Relaxed surfaces of DyPtAu (Cmcm)

Miller indices refer to the conventional cell with roughly a = 4.5 Å, b = 9.5 Å, c = 5.6 Å. A slab's termination, or an adsorbate's site, needn't be the most stable one. Unless it was free, the lattice is the bulk crystal's, which may come from another functional.

A (130) slab (10 Au, 10 Dy and 10 Pt atoms), relaxed in r2SCAN:
30
Lattice="5.6279 0 0 0 8.2514 0 0 0 26.4731" pbc="T T F"
Pt 1.407 4.858 7.748
Dy 1.407 1.998 8.019
Au 2.839 7.313 8.121
Au 5.603 7.313 8.121
Dy 4.221 4.458 8.313
Pt 4.221 1.551 8.432
Pt 1.407 0.309 10.341
Dy 1.407 5.667 10.401
Au 2.817 2.794 10.632
Au 5.625 2.794 10.632
Dy 4.221 8.131 10.843
Pt 4.221 5.256 11.024
Pt 1.407 3.989 12.844
Dy 1.407 1.117 13.04
Au 0 6.462 13.237
Au 2.814 6.462 13.237
Dy 4.221 3.556 13.433
Pt 4.221 0.684 13.629
Pt 1.407 7.667 15.449
Dy 1.407 4.793 15.63
Au 0.003 1.879 15.841
Au 2.811 1.879 15.841
Pt 4.221 4.363 16.132
Dy 4.221 7.257 16.073
Pt 1.407 3.121 18.041
Dy 1.407 0.215 18.16
Au 0.025 5.611 18.352
Au 2.789 5.611 18.352
Dy 4.221 2.674 18.454
Pt 4.221 8.066 18.725

A (010) slab (6 Au, 6 Dy and 6 Pt atoms), relaxed in r2SCAN with the first 6 atoms held:
18
Lattice="4.4982 0 0 0 5.6279 0 0 0 28.4801" pbc="T T F"
Pt 2.249 4.221 12.42
Dy 2.249 1.407 13.159
Dy 0 4.221 14.213
Pt 0 1.407 14.952
Au 2.249 0 16.061
Au 2.249 2.814 16.061
Pt 0 4.221 7.808
Dy 0 1.407 8.492
Dy 2.249 4.221 9.492
Pt 2.249 1.407 10.118
Au 0 0.001 11.308
Au 0 2.813 11.308
Pt 0 4.221 17.122
Dy 0 1.407 17.899
Dy 2.249 4.221 18.997
Pt 2.249 1.407 19.742
Au 0 2.863 20.532
Au 0 5.579 20.532

A (001) slab (12 Au, 12 Dy and 12 Pt atoms), relaxed in r2SCAN:
36
Lattice="5.2552 0 0 1.4049 8.1309 0 0 0 32.2237" pbc="T T F"
Au 0.056 0.031 7.798
Dy 2.767 1.263 9.077
Pt 5.481 2.592 9.063
Dy 6.017 5.388 9.086
Pt 3.481 6.636 9.125
Au 3.358 4.063 10.29
Au 0.074 0.046 10.557
Dy 0.72 2.857 11.812
Pt 1.403 5.621 11.85
Pt 3.293 1.582 11.856
Dy 4.078 6.886 11.867
Au 0.003 0.006 13.318
Au 3.34 4.064 13.265
Dy 2.61 1.245 14.696
Pt 5.281 2.507 14.688
Dy 5.948 5.296 14.687
Pt 3.363 6.562 14.691
Au 3.328 4.068 16.11
Au 1.407 8.128 16.114
Pt 3.304 1.558 17.536
Dy 0.72 2.821 17.528
Pt 1.372 5.635 17.532
Dy 4.042 6.901 17.536
Au 3.327 4.06 18.906
Au 5.245 0.002 18.959
Dy 2.61 1.208 20.411
Pt 5.292 2.483 20.368
Dy 5.912 5.31 20.357
Pt 3.332 6.575 20.374
Au 3.256 4.02 21.667
Au 5.227 0.003 21.934
Dy 0.563 2.802 23.146
Pt 1.254 5.56 23.099
Dy 3.973 6.808 23.138
Pt 3.105 1.473 23.161
Au 3.274 4.034 24.426

A (021) slab (8 Au, 8 Dy and 8 Pt atoms), relaxed in r2SCAN with the first 9 atoms held:
24
Lattice="4.4982 0 0 2.2491 7.3642 0 0 0 29.3541" pbc="T T F"
Au 2.249 0.913 13.115
Pt 4.498 2.703 13.054
Pt 2.249 6.487 13.175
Dy 2.249 3.859 14.425
Au 4.498 6.127 14.929
Dy 4.498 1.029 15.434
Au 4.498 3.976 16.744
Pt 2.249 5.766 16.684
Pt 2.249 2.186 16.805
Au 4.498 0.437 7.855
Dy 2.249 2.291 8.318
Au 2.25 5.254 9.385
Pt 4.498 6.992 9.379
Pt 4.498 3.509 9.566
Dy 4.498 0.806 10.787
Au 2.249 3.074 11.288
Dy 4.498 5.341 11.774
Dy 4.498 6.9 18.083
Au 4.499 1.783 18.531
Dy 2.249 4.08 19.092
Pt 2.25 1.437 20.365
Au 2.25 6.938 20.398
Pt 4.499 5.201 20.457
Dy 4.499 2.591 21.409
